Relaxed point defects in SbScO4 (P2/c)

Each is one defect in a periodic cell, named by the atoms that it adds and removes. Nearby atoms may have rearranged, and its site needn't be the most stable one. Unless it was free, the lattice is the bulk crystal's, which may come from another functional.

O in place of one Sb atom (O65Sb15Sc16, charge -1), loosely relaxed in r2SCAN:
96
Lattice="9.5639 -5.6582 -0.1388 -9.5639 -5.6582 0.1388 0.3286 -5.6582 -10.3491" pbc="T T T"
O 8.666 -11.923 -10.318
O 4.04 -11.856 -10.094
O -0.741 -11.897 -9.984
O -5.469 -11.895 -9.905
O 3.838 -9.106 -9.902
O -0.952 -9.132 -9.846
O -0.585 -14.667 -9.732
O -5.82 -9.127 -9.709
Sc 2.73 -13.074 -9.151
O 0.288 -15.42 -9.057
Sb 0.282 -10.37 -9.055
Sb 5.066 -10.349 -9.121
Sc 2.563 -7.407 -9.072
Sc -2.159 -13.081 -8.959
Sb -4.5 -10.351 -8.989
Sc -1.999 -7.407 -9.039
O 1.167 -14.666 -8.379
O 6.388 -9.129 -8.401
O 1.514 -9.13 -8.264
O 6.037 -11.893 -8.204
O -3.272 -9.107 -8.208
O 1.305 -11.897 -8.128
O -3.47 -11.86 -8.018
O 1.458 -6.257 -7.937
O 3.94 -10.726 -7.488
O -0.838 -10.756 -7.429
O 3.79 -7.846 -7.352
O -1.019 -13.503 -7.28
O -5.584 -10.708 -7.33
O -1.007 -7.885 -7.26
O -5.88 -7.843 -7.213
O -0.976 -5.19 -7.243
Sc 7.413 -9.476 -6.589
Sb 0.21 -12.235 -6.478
Sc -2.192 -9.389 -6.476
Sc 2.583 -9.357 -6.512
Sb 0.223 -6.555 -6.519
Sb 4.975 -6.585 -6.522
Sb -4.611 -6.587 -6.411
Sc -6.987 -9.503 -6.346
O 6.225 -7.831 -5.759
O 1.435 -13.531 -5.726
O 1.223 -10.735 -5.557
O 5.979 -10.74 -5.609
O -3.366 -7.835 -5.606
O 1.418 -7.849 -5.626
O -3.565 -10.724 -5.455
O 1.23 -5.055 -5.481
O -0.911 -11.918 -4.858
O 3.869 -6.253 -4.882
O -0.859 -6.3 -4.755
O -1.131 -9.167 -4.682
O 3.665 -9.159 -4.736
O -5.696 -6.274 -4.746
O -1.113 -3.506 -4.668
O -5.905 -9.167 -4.639
Sc 7.31 -7.587 -4.003
Sb 0.122 -10.417 -3.898
Sb 4.901 -10.417 -3.948
Sc -2.242 -7.579 -3.852
Sc 2.493 -7.585 -3.899
Sb 0.117 -4.76 -3.862
Sb -4.663 -10.41 -3.811
Sc -7.082 -7.579 -3.771
O 6.139 -9.158 -3.166
O 1.349 -9.163 -3.092
O 1.369 -3.508 -3.081
O 1.095 -11.959 -3.008
O -3.418 -9.166 -2.985
O 5.935 -6.254 -3.02
O -3.628 -6.274 -2.875
O 1.15 -6.259 -2.902
O -0.994 -10.714 -2.282
O 3.805 -5.065 -2.306
O -0.986 -5.077 -2.205
O 3.576 -7.831 -2.139
O -5.74 -5.081 -2.15
O -1.181 -2.193 -2.136
O -1.197 -7.874 -2.032
O -5.96 -7.834 -2.017
Sb 4.828 -6.584 -1.38
Sc -2.339 -9.502 -1.278
Sc 2.389 -9.475 -1.311
Sb 0.029 -6.576 -1.283
Sc 2.428 -3.731 -1.287
Sb -4.714 -6.59 -1.21
Sc -2.346 -3.699 -1.25
Sb 0.015 -0.898 -1.246
O 1.21 -10.849 -0.518
O 1.259 -7.844 -0.48
O 6.01 -7.847 -0.549
O 1.241 -2.229 -0.502
O -3.444 -7.848 -0.409
O 5.825 -5.05 -0.43
O -3.702 -5.068 -0.274
O 1.074 -5.098 -0.332

O in place of one Sb atom (O65Sb15Sc16, charge -3), loosely relaxed in r2SCAN:
96
Lattice="9.5639 -5.6582 -0.1388 -9.5639 -5.6582 0.1388 0.3286 -5.6582 -10.3491" pbc="T T T"
O 8.674 -11.864 -10.352
O 4.017 -11.86 -10.096
O -0.75 -11.843 -9.985
O -5.438 -11.919 -9.896
O 3.823 -9.099 -9.895
O -0.689 -14.538 -9.8
O -0.943 -9.085 -9.844
O -5.752 -9.134 -9.749
Sc 2.669 -13.163 -9.141
Sb 5.037 -10.364 -9.12
Sb 0.283 -10.337 -9.056
Sc 2.545 -7.361 -9.075
O 0.251 -15.351 -9.014
Sc -2.101 -13.159 -8.973
Sb -4.472 -10.364 -8.991
Sc -1.974 -7.355 -9.029
O 6.33 -9.141 -8.37
O 1.282 -14.564 -8.33
O 1.517 -9.094 -8.266
O 5.998 -11.925 -8.219
O -3.255 -9.101 -8.216
O 1.312 -11.851 -8.134
O -3.454 -11.861 -8.015
O 1.437 -6.225 -7.908
O 3.933 -10.72 -7.468
O -0.834 -10.742 -7.439
O 3.775 -7.827 -7.358
O -5.588 -10.705 -7.347
O -0.978 -7.934 -7.276
O -1.055 -13.481 -7.239
O -5.884 -7.848 -7.204
O -1.108 -5.304 -7.138
Sc 7.418 -9.493 -6.6
Sb 0.207 -12.236 -6.502
Sc -7.116 -9.51 -6.48
Sc -2.188 -9.4 -6.485
Sc 2.581 -9.339 -6.517
Sb 0.183 -6.558 -6.491
Sb 4.977 -6.57 -6.53
Sb -4.618 -6.599 -6.408
O 1.425 -13.513 -5.715
O 6.196 -7.833 -5.741
O 1.222 -10.723 -5.586
O 5.967 -10.745 -5.606
O -3.36 -7.837 -5.607
O 1.418 -7.84 -5.621
O -3.568 -10.717 -5.46
O 1.198 -5.052 -5.476
O -0.923 -11.906 -4.884
O 3.877 -6.262 -4.878
O -5.923 -9.189 -4.667
O -1.122 -9.18 -4.693
O 3.662 -9.165 -4.738
O -0.836 -6.357 -4.675
O -5.698 -6.284 -4.739
O -1.123 -3.522 -4.653
Sc 7.306 -7.578 -4.013
Sb 0.134 -10.436 -3.918
Sb 4.904 -10.423 -3.95
Sc 2.499 -7.579 -3.886
Sb -4.663 -10.394 -3.811
Sc -7.074 -7.627 -3.801
Sc -2.252 -7.631 -3.819
Sb 0.107 -4.777 -3.846
O 6.144 -9.164 -3.162
O 1.078 -12.01 -3.08
O 1.362 -9.179 -3.111
O 1.362 -3.521 -3.071
O -3.401 -9.192 -2.954
O 5.925 -6.263 -3.023
O -3.627 -6.285 -2.882
O 1.165 -6.246 -2.881
O -0.967 -10.714 -2.297
O 3.805 -5.059 -2.301
O 3.61 -7.834 -2.16
O -5.725 -5.087 -2.155
O -0.983 -5.063 -2.18
O -1.176 -2.18 -2.138
O -1.187 -7.858 -2.044
O -5.964 -7.837 -2.015
Sb 4.825 -6.57 -1.369
Sc 2.387 -9.492 -1.302
Sb 0.031 -6.576 -1.265
Sc 2.425 -3.739 -1.278
Sb 0.052 -0.892 -1.266
Sb -4.705 -6.6 -1.212
Sc -2.34 -3.678 -1.241
Sc -2.203 -9.521 -1.137
O 1.303 -7.812 -0.529
O 6.03 -7.824 -0.54
O -8.244 -5.274 -0.479
O 1.222 -2.261 -0.485
O -3.442 -7.85 -0.417
O 5.822 -5.044 -0.415
O -3.691 -5.065 -0.29
O 1.069 -5.077 -0.327

O in place of one Sb atom (O65Sb15Sc16, charge -5), loosely relaxed in r2SCAN:
96
Lattice="9.5639 -5.6582 -0.1388 -9.5639 -5.6582 0.1388 0.3286 -5.6582 -10.3491" pbc="T T T"
O -0.822 -6.357 -10.17
O -0.562 -14.401 -10.123
O 4.016 -11.89 -10.054
O -0.75 -11.823 -10
O -5.436 -11.925 -9.897
O 3.794 -9.118 -9.898
O -5.661 -9.149 -9.796
O -0.94 -9.117 -9.826
O -1.553 -15.229 -9.437
Sb 5.014 -10.377 -9.111
Sc 2.563 -7.393 -9.079
Sc -2.045 -13.326 -9.048
Sc 2.634 -13.322 -9.022
Sb -4.436 -10.393 -8.991
Sb 0.29 -10.373 -9.048
Sc -1.972 -7.388 -9.022
O 1.528 -9.133 -8.261
O 1.639 -14.67 -8.161
O 6.054 -11.883 -8.199
O -3.221 -9.121 -8.213
O 6.092 -9.067 -8.204
O 1.305 -11.88 -8.128
O -3.41 -11.897 -8.047
O 1.427 -6.325 -7.94
O -0.805 -10.728 -7.403
O 3.926 -10.734 -7.439
O -5.533 -10.731 -7.348
O -0.979 -7.915 -7.255
O 3.751 -7.817 -7.324
O -1.029 -13.483 -7.242
O -5.754 -7.841 -7.146
O -1.033 -5.251 -7.119
Sc 7.432 -9.475 -6.637
Sb 5.019 -6.584 -6.557
Sb 0.225 -12.249 -6.489
Sc -7.036 -9.481 -6.456
Sc -2.168 -9.396 -6.471
Sc 2.588 -9.343 -6.511
Sb 0.211 -6.547 -6.495
Sb -4.566 -6.564 -6.389
O 1.437 -13.485 -5.652
O 6.22 -7.825 -5.714
O 1.236 -10.723 -5.566
O 6.004 -10.724 -5.582
O 1.414 -7.854 -5.606
O -3.307 -7.814 -5.607
O -3.535 -10.724 -5.459
O 1.243 -5.087 -5.455
O -0.905 -11.913 -4.864
O 3.904 -6.26 -4.893
O -1.106 -9.186 -4.683
O 3.68 -9.146 -4.735
O -5.669 -6.257 -4.723
O -0.829 -6.349 -4.683
O -1.117 -3.516 -4.661
O -5.854 -9.151 -4.591
Sc 7.326 -7.575 -3.997
Sb 0.147 -10.436 -3.9
Sb 4.914 -10.403 -3.943
Sc 2.506 -7.556 -3.893
Sb 0.122 -4.771 -3.865
Sb -4.636 -10.41 -3.802
Sc -7.04 -7.617 -3.795
Sc -2.243 -7.618 -3.823
O 1.109 -11.995 -3.058
O 1.378 -9.173 -3.108
O 6.158 -9.156 -3.148
O 1.371 -3.513 -3.081
O -3.392 -9.181 -2.981
O 5.927 -6.275 -3.004
O -3.628 -6.266 -2.884
O 1.182 -6.23 -2.886
O -0.962 -10.73 -2.284
O 3.792 -5.08 -2.313
O 3.626 -7.844 -2.179
O -5.736 -5.072 -2.16
O -0.962 -5.043 -2.194
O -1.157 -7.799 -2.121
O -1.145 -2.188 -2.146
O -5.969 -7.825 -2.005
Sc 2.38 -9.464 -1.274
Sb 0.051 -6.563 -1.264
Sb 4.804 -6.58 -1.336
Sc 2.433 -3.744 -1.292
Sb 0.073 -0.887 -1.256
Sb -4.719 -6.576 -1.218
Sc -2.311 -3.676 -1.23
Sc -2.23 -9.463 -1.132
O -3.493 -7.834 -0.458
O 1.346 -7.773 -0.545
O 6.047 -7.83 -0.548
O -8.266 -5.237 -0.45
O 1.258 -2.252 -0.506
O 5.766 -5.057 -0.44
O -3.685 -5.053 -0.317
O 1.067 -5.048 -0.341

O in place of one Sb atom (O65Sb15Sc16, charge -2, atomic moments summing to 0.9 μB), loosely relaxed in r2SCAN:
96
Lattice="9.5639 -5.6582 -0.1388 -9.5639 -5.6582 0.1388 0.3286 -5.6582 -10.3491" pbc="T T T"
O 8.683 -11.906 -10.318
O 4.029 -11.859 -10.094
O -0.743 -11.879 -9.983
O -5.453 -11.91 -9.899
O 3.834 -9.104 -9.899
O -0.634 -14.614 -9.752
O -0.95 -9.116 -9.844
O -5.793 -9.132 -9.722
Sc 2.703 -13.112 -9.153
O 0.284 -15.383 -9.054
Sb 0.283 -10.358 -9.056
Sb 5.055 -10.359 -9.118
Sc 2.555 -7.387 -9.076
Sc -2.136 -13.112 -8.956
Sb -4.488 -10.358 -8.992
Sc -1.988 -7.386 -9.034
O 1.207 -14.614 -8.355
O 6.361 -9.132 -8.389
O 1.516 -9.116 -8.267
O 6.02 -11.911 -8.211
O -3.266 -9.104 -8.212
O 1.308 -11.879 -8.128
O -3.462 -11.86 -8.016
O 1.45 -6.245 -7.93
O 3.935 -10.723 -7.479
O -0.836 -10.748 -7.436
O 3.786 -7.84 -7.357
O -1.045 -13.483 -7.257
O -5.584 -10.706 -7.338
O -0.996 -7.906 -7.266
O -5.883 -7.848 -7.209
O -1.025 -5.226 -7.181
Sc 7.419 -9.489 -6.593
Sb 0.205 -12.233 -6.486
Sc -2.189 -9.393 -6.48
Sc 2.578 -9.345 -6.514
Sb 4.977 -6.579 -6.525
Sb 0.2 -6.547 -6.511
Sc -7.027 -9.506 -6.387
Sb -4.614 -6.591 -6.411
O 1.433 -13.524 -5.727
O 6.205 -7.833 -5.745
O 1.219 -10.728 -5.57
O 5.973 -10.746 -5.605
O -3.367 -7.837 -5.606
O 1.415 -7.84 -5.629
O -3.568 -10.72 -5.457
O 1.225 -5.056 -5.475
O -0.923 -11.907 -4.872
O 3.871 -6.257 -4.88
O -5.913 -9.177 -4.655
O -1.131 -9.174 -4.683
O 3.661 -9.162 -4.737
O -5.698 -6.279 -4.745
O -0.839 -6.333 -4.708
O -1.113 -3.512 -4.658
Sc 7.31 -7.583 -4.008
Sb 0.125 -10.428 -3.905
Sb 4.902 -10.42 -3.95
Sc 2.492 -7.584 -3.893
Sb 0.115 -4.769 -3.857
Sb -4.663 -10.406 -3.812
Sc -7.082 -7.594 -3.781
Sc -2.243 -7.594 -3.843
O 6.141 -9.161 -3.164
O 1.077 -11.992 -3.054
O 1.352 -9.17 -3.103
O 1.371 -3.515 -3.079
O -3.413 -9.177 -2.969
O 5.931 -6.257 -3.02
O -3.627 -6.28 -2.877
O 1.161 -6.249 -2.89
O -0.988 -10.715 -2.287
O 3.807 -5.062 -2.305
O 3.597 -7.833 -2.155
O -5.734 -5.087 -2.157
O -0.98 -5.07 -2.192
O -1.178 -2.183 -2.132
O -1.195 -7.867 -2.034
O -5.959 -7.837 -2.017
Sb 4.825 -6.579 -1.374
Sc 2.384 -9.489 -1.307
Sb 0.034 -6.576 -1.275
Sc 2.426 -3.735 -1.282
Sb 0.038 -0.89 -1.252
Sc -2.302 -9.505 -1.239
Sb -4.712 -6.591 -1.211
Sc -2.34 -3.687 -1.248
O 1.262 -10.883 -0.582
O 1.283 -7.825 -0.504
O 6.017 -7.84 -0.543
O 1.235 -2.247 -0.496
O -3.442 -7.848 -0.414
O 5.823 -5.048 -0.424
O -3.696 -5.066 -0.283
O 1.073 -5.09 -0.326

O in place of one Sb atom (O65Sb15Sc16, charge -4, atomic moments summing to 0.9 μB), loosely relaxed in r2SCAN:
96
Lattice="9.5639 -5.6582 -0.1388 -9.5639 -5.6582 0.1388 0.3286 -5.6582 -10.3491" pbc="T T T"
O -0.848 -6.342 -10.178
O -0.497 -14.511 -10.11
O 4.017 -11.884 -10.06
O -0.736 -11.891 -9.977
O -5.427 -11.922 -9.894
O 3.809 -9.11 -9.9
O -5.674 -9.14 -9.806
O -0.943 -9.138 -9.835
O -1.403 -15.279 -9.459
Sb 5.017 -10.378 -9.122
Sc 2.565 -7.391 -9.077
Sc 2.633 -13.312 -9.028
Sc -2.136 -13.18 -8.968
Sb -4.453 -10.367 -8.993
Sb 0.293 -10.377 -9.043
Sc -1.985 -7.407 -9.016
O 1.528 -9.131 -8.264
O 6.193 -9.079 -8.292
O 1.633 -14.651 -8.161
O 6.056 -11.876 -8.203
O -3.227 -9.122 -8.206
O 1.314 -11.871 -8.12
O -3.425 -11.879 -8.028
O 1.429 -6.322 -7.939
O -0.823 -10.748 -7.417
O 3.95 -10.712 -7.443
O -1.029 -13.488 -7.276
O -5.538 -10.729 -7.347
O -0.98 -7.92 -7.257
O 3.773 -7.825 -7.334
O -5.758 -7.831 -7.154
O -1.036 -5.252 -7.142
Sc 7.438 -9.485 -6.615
Sb 0.228 -12.254 -6.491
Sc -7.046 -9.47 -6.456
Sc -2.169 -9.395 -6.464
Sc 2.586 -9.343 -6.511
Sb 4.994 -6.577 -6.529
Sb 0.208 -6.547 -6.495
Sb -4.565 -6.568 -6.389
O 6.222 -7.822 -5.733
O 1.433 -13.484 -5.645
O 1.228 -10.72 -5.573
O 6.001 -10.723 -5.583
O 1.418 -7.851 -5.611
O -3.305 -7.812 -5.603
O 1.233 -5.076 -5.463
O -3.548 -10.723 -5.448
O -0.91 -11.913 -4.874
O 3.889 -6.254 -4.879
O -1.111 -9.183 -4.678
O 3.678 -9.15 -4.735
O -5.667 -6.256 -4.722
O -0.836 -6.333 -4.687
O -1.114 -3.507 -4.663
O -5.859 -9.144 -4.589
Sc 7.32 -7.57 -4
Sb 0.147 -10.436 -3.905
Sb 4.91 -10.405 -3.936
Sc 2.5 -7.569 -3.892
Sb 0.124 -4.762 -3.864
Sb -4.651 -10.4 -3.793
Sc -7.038 -7.612 -3.787
Sc -2.235 -7.602 -3.831
O 6.154 -9.153 -3.154
O 1.107 -11.988 -3.054
O 1.369 -9.172 -3.107
O 1.372 -3.509 -3.073
O -3.394 -9.175 -2.972
O 5.925 -6.264 -3.003
O -3.618 -6.268 -2.875
O 1.18 -6.232 -2.893
O -0.976 -10.729 -2.292
O 3.792 -5.076 -2.302
O 3.615 -7.842 -2.174
O -0.965 -5.051 -2.191
O -1.175 -7.813 -2.097
O -5.726 -5.077 -2.147
O -1.154 -2.186 -2.145
O -5.954 -7.831 -1.994
Sc 2.376 -9.472 -1.285
Sb 0.052 -6.567 -1.279
Sb 4.802 -6.583 -1.339
Sc 2.431 -3.742 -1.285
Sb 0.068 -0.891 -1.261
Sc -2.263 -9.493 -1.207
Sb -4.703 -6.586 -1.214
Sc -2.322 -3.674 -1.241
O 1.32 -7.793 -0.541
O 6.041 -7.833 -0.548
O 1.253 -2.249 -0.501
O -3.449 -7.837 -0.422
O -8.296 -5.224 -0.439
O 5.78 -5.048 -0.445
O -3.67 -5.073 -0.293
O 1.055 -5.06 -0.339

Sc in place of one O atom (O63Sb16Sc17, charge +1), loosely relaxed in r2SCAN:
96
Lattice="9.5639 -5.6582 -0.1388 -9.5639 -5.6582 0.1388 0.3286 -5.6582 -10.3491" pbc="T T T"
O 1.865 -13.822 -10.178
O 4.074 -11.767 -10.215
O -0.697 -6.261 -9.989
O -1.143 -14.674 -9.901
O -5.501 -11.883 -9.895
O -0.949 -9.125 -9.854
O 3.873 -9.115 -9.94
O -0.816 -11.9 -9.752
O -5.531 -9.083 -9.696
Sc -2.455 -13.148 -9.164
Sb 5.106 -10.373 -9.174
Sc 0.277 -13.532 -9.138
Sb 0.288 -10.355 -9.054
Sc 2.7 -7.612 -9.105
Sc 3.182 -12.992 -8.99
Sc -2.077 -7.569 -8.997
Sb -4.426 -10.419 -8.946
Sb -9.184 -10.587 -8.828
O 6.009 -11.968 -8.252
O 6.264 -9.12 -8.31
O -3.188 -9.177 -8.166
O 1.565 -9.191 -8.211
O 1.344 -12.041 -8.082
O 1.317 -6.439 -8.039
O -3.469 -11.885 -7.949
O 3.91 -10.852 -7.575
O -0.895 -13.512 -7.352
O -0.951 -5.285 -7.392
O -5.627 -10.76 -7.344
O -0.705 -10.707 -7.327
O -1.008 -7.951 -7.254
O 3.782 -7.887 -7.322
O -5.754 -7.933 -7.064
Sc 7.424 -9.441 -6.621
Sc 2.619 -9.432 -6.481
Sb 4.96 -6.614 -6.492
Sb 0.227 -12.2 -6.368
Sc -2.161 -9.47 -6.402
Sb 0.166 -6.681 -6.412
Sb -4.539 -6.571 -6.375
Sc -6.857 -9.49 -6.219
O 6.261 -7.841 -5.768
O 1.456 -13.547 -5.726
O 1.16 -5.032 -5.672
O 6.014 -10.705 -5.631
O -3.333 -7.857 -5.648
O 1.445 -7.89 -5.615
O -3.59 -10.748 -5.461
O 1.291 -10.751 -5.439
O 3.838 -6.231 -4.889
O -0.907 -11.874 -4.793
O -5.666 -6.221 -4.758
O -0.907 -6.245 -4.802
O -1.077 -9.13 -4.669
O 3.705 -9.125 -4.733
O -1.096 -3.439 -4.746
O -5.904 -9.143 -4.561
Sc 7.319 -7.577 -3.998
Sb 0.145 -4.682 -3.966
Sb 4.925 -10.379 -3.947
Sc 2.536 -7.595 -3.876
Sc -2.317 -7.541 -3.877
Sb -4.659 -10.416 -3.809
Sb 0.138 -10.349 -3.817
Sc -7.072 -7.516 -3.774
O 6.157 -9.132 -3.155
O 1.257 -6.126 -3.174
O -3.465 -9.137 -3.081
O 5.953 -6.267 -3.058
O 1.347 -3.426 -3.121
O 1.136 -11.904 -2.97
O 1.341 -9.094 -2.941
O -3.665 -6.223 -2.882
O -0.937 -5.059 -2.312
O 3.849 -5.072 -2.305
O -0.972 -10.747 -2.21
O -1.377 -7.871 -2.195
O 3.556 -7.813 -2.075
O -5.756 -5.017 -2.146
O -1.179 -2.197 -2.096
O -6.045 -7.8 -2.033
Sb 0.105 -6.66 -1.538
Sb 4.901 -6.591 -1.412
Sc -2.374 -9.416 -1.343
Sb -4.811 -6.551 -1.259
Sc -2.304 -3.796 -1.267
Sc 2.396 -3.805 -1.334
Sb 0.072 -0.956 -1.308
Sc 2.481 -9.432 -1.167
O 6.087 -7.858 -0.576
O -3.67 -7.905 -0.52
O 1.269 -2.231 -0.489
O 5.915 -5.104 -0.43
O -8.417 -5.201 -0.259
O 1.088 -5.007 -0.26
O -3.648 -5.182 -0.24

Sc in place of one O atom (O63Sb16Sc17, charge +3), loosely relaxed in r2SCAN:
96
Lattice="9.5639 -5.6582 -0.1388 -9.5639 -5.6582 0.1388 0.3286 -5.6582 -10.3491" pbc="T T T"
O 4.098 -11.789 -10.201
O 3.88 -9.132 -9.956
O -0.685 -6.287 -9.982
O -0.725 -11.979 -9.949
O -5.534 -11.874 -9.896
O -1.162 -14.702 -9.819
O -0.976 -9.171 -9.842
O -5.857 -9.087 -9.625
Sb 5.119 -10.376 -9.168
Sc 0.251 -13.644 -9.073
Sc -2.504 -13.122 -9.108
Sc 2.722 -7.633 -9.106
Sc 3.078 -12.907 -9.014
Sb 0.281 -10.364 -9.049
Sc -2.095 -7.565 -8.988
Sb 0.435 -5.015 -8.961
Sb -4.546 -10.358 -8.938
O 6.243 -9.09 -8.3
O 6.071 -11.911 -8.211
O 1.586 -9.238 -8.244
O -3.295 -9.115 -8.166
O 1.297 -12.057 -8.137
O -3.517 -11.823 -7.963
O 1.348 -6.47 -8.007
O 3.89 -10.881 -7.612
O -0.932 -13.486 -7.381
O -0.766 -10.743 -7.394
O -5.678 -10.755 -7.323
O -1.011 -7.94 -7.25
O 3.784 -7.889 -7.317
O -0.869 -5.251 -7.347
O -5.777 -7.9 -7.122
Sc 7.407 -9.457 -6.603
Sc 2.635 -9.437 -6.471
Sb 4.955 -6.599 -6.488
Sb 0.202 -12.199 -6.379
Sc -2.197 -9.444 -6.411
Sb 0.176 -6.69 -6.377
Sb -4.544 -6.574 -6.377
Sc -6.856 -9.484 -6.187
O 1.437 -13.552 -5.753
O 6.272 -7.823 -5.785
O 5.994 -10.69 -5.638
O 1.443 -7.913 -5.605
O -3.313 -7.819 -5.591
O 1.259 -10.752 -5.48
O -3.589 -10.72 -5.462
O 1.224 -5.105 -5.546
O 3.858 -6.211 -4.869
O -0.929 -11.866 -4.812
O -5.682 -6.206 -4.769
O -1.101 -9.118 -4.657
O 3.697 -9.106 -4.727
O -0.881 -6.266 -4.739
O -1.087 -3.467 -4.732
O -5.859 -9.104 -4.559
Sb 4.915 -10.375 -3.955
Sc 7.314 -7.582 -4.007
Sc 2.539 -7.566 -3.878
Sb 0.138 -4.708 -3.909
Sb -4.617 -10.385 -3.801
Sb 0.121 -10.356 -3.838
Sc -7.068 -7.499 -3.788
Sc -2.278 -7.545 -3.812
O 6.14 -9.118 -3.163
O 5.978 -6.244 -3.051
O 1.365 -3.452 -3.124
O 1.12 -11.916 -2.992
O -3.407 -9.118 -3.023
O 1.348 -9.108 -3.005
O -3.658 -6.208 -2.863
O 1.208 -6.191 -2.924
O 3.866 -5.057 -2.314
O -0.966 -10.731 -2.204
O -5.777 -5.01 -2.156
O -0.973 -5.036 -2.247
O -1.151 -7.816 -2.054
O 3.578 -7.818 -2.09
O -1.203 -2.193 -2.086
O -6.034 -7.789 -2.038
Sb 4.903 -6.574 -1.425
Sb 0.063 -6.501 -1.36
Sc 2.451 -3.764 -1.368
Sc -2.344 -9.429 -1.284
Sc 2.431 -9.413 -1.278
Sc -2.379 -3.751 -1.259
Sb 0.071 -0.967 -1.325
Sb -4.817 -6.526 -1.246
O 6.041 -7.854 -0.545
O -3.623 -7.849 -0.516
O 1.264 -2.249 -0.491
O 1.14 -10.846 -0.422
O 5.929 -5.091 -0.428
O 1.231 -7.78 -0.306
O 1.05 -5.073 -0.335
O -3.73 -5.101 -0.216

Sc in place of one O atom (O63Sb16Sc17, charge +5), loosely relaxed in r2SCAN:
96
Lattice="9.5639 -5.6582 -0.1388 -9.5639 -5.6582 0.1388 0.3286 -5.6582 -10.3491" pbc="T T T"
O 4.107 -11.748 -10.216
O -0.88 -6.565 -10.162
O -0.699 -12.08 -9.931
O -5.581 -11.85 -9.926
O 3.892 -9.098 -9.947
O -0.897 -14.99 -9.774
O -1.04 -9.274 -9.85
O -5.925 -9.085 -9.565
Sb 5.146 -10.35 -9.183
Sc 0.316 -13.586 -9.082
Sc 2.724 -7.603 -9.108
Sb 0.025 -5.286 -9.141
Sc -2.496 -13.026 -9.041
Sc 3.137 -12.844 -8.975
Sb 0.29 -10.348 -9.035
Sc -2.235 -7.727 -8.997
Sb -4.605 -10.373 -8.926
O 6.323 -9.081 -8.353
O 6.096 -11.903 -8.222
O 1.563 -9.181 -8.245
O 1.332 -12.042 -8.123
O -3.351 -9.161 -8.109
O 1.307 -6.297 -8.082
O -3.573 -11.827 -7.954
O 3.915 -10.869 -7.629
O -0.901 -13.472 -7.417
O -0.761 -10.741 -7.391
O -0.81 -5.109 -7.399
O -5.715 -10.762 -7.306
O 3.769 -7.871 -7.322
O -1.01 -7.845 -7.287
O -5.75 -7.884 -7.096
Sc 7.364 -9.398 -6.575
Sc 2.649 -9.435 -6.478
Sb 4.923 -6.584 -6.467
Sb 0.22 -12.188 -6.363
Sc -2.179 -9.42 -6.371
Sb -4.513 -6.558 -6.37
Sb 0.211 -6.649 -6.376
Sc -6.809 -9.467 -6.138
O 1.453 -13.544 -5.751
O 6.265 -7.806 -5.804
O 5.997 -10.671 -5.631
O 1.466 -7.882 -5.632
O -3.284 -7.801 -5.576
O 1.229 -5.072 -5.554
O -3.583 -10.714 -5.458
O 1.267 -10.731 -5.472
O -0.907 -11.854 -4.796
O -5.666 -6.197 -4.765
O -0.884 -6.214 -4.784
O 3.852 -6.188 -4.849
O -1.075 -3.435 -4.754
O -1.076 -9.083 -4.652
O 3.69 -9.1 -4.729
O -5.826 -9.079 -4.522
Sc 7.298 -7.568 -4.018
Sb 4.9 -10.37 -3.941
Sc 2.545 -7.566 -3.873
Sb 0.141 -4.672 -3.911
Sb -4.597 -10.377 -3.787
Sb 0.135 -10.331 -3.833
Sc -7.027 -7.491 -3.776
Sc -2.25 -7.498 -3.806
O 6.128 -9.106 -3.184
O 1.365 -3.422 -3.105
O 1.181 -11.87 -2.962
O -3.371 -9.11 -3.019
O 1.345 -9.091 -2.975
O 5.986 -6.242 -3.04
O 1.22 -6.169 -2.943
O -3.635 -6.19 -2.836
O -0.981 -5.076 -2.267
O 3.88 -5.054 -2.31
O -0.964 -10.778 -2.215
O -1.193 -2.288 -2.159
O 3.552 -7.826 -2.07
O -5.762 -5.014 -2.126
O -5.998 -7.806 -2.021
O -1.128 -7.847 -2.027
Sb 4.897 -6.584 -1.428
Sb 0.091 -6.512 -1.383
Sc 2.477 -3.777 -1.36
Sb 0.059 -1.056 -1.424
Sc -2.35 -9.43 -1.319
Sc 2.437 -9.413 -1.26
Sc -2.407 -3.809 -1.301
Sb -4.784 -6.546 -1.227
O 5.969 -7.93 -0.565
O -3.551 -7.857 -0.467
O 1.261 -2.233 -0.496
O 5.957 -5.094 -0.435
O 0.971 -10.819 -0.279
O 1.264 -7.764 -0.295
O 1.027 -5.07 -0.328
O -3.722 -5.143 -0.16
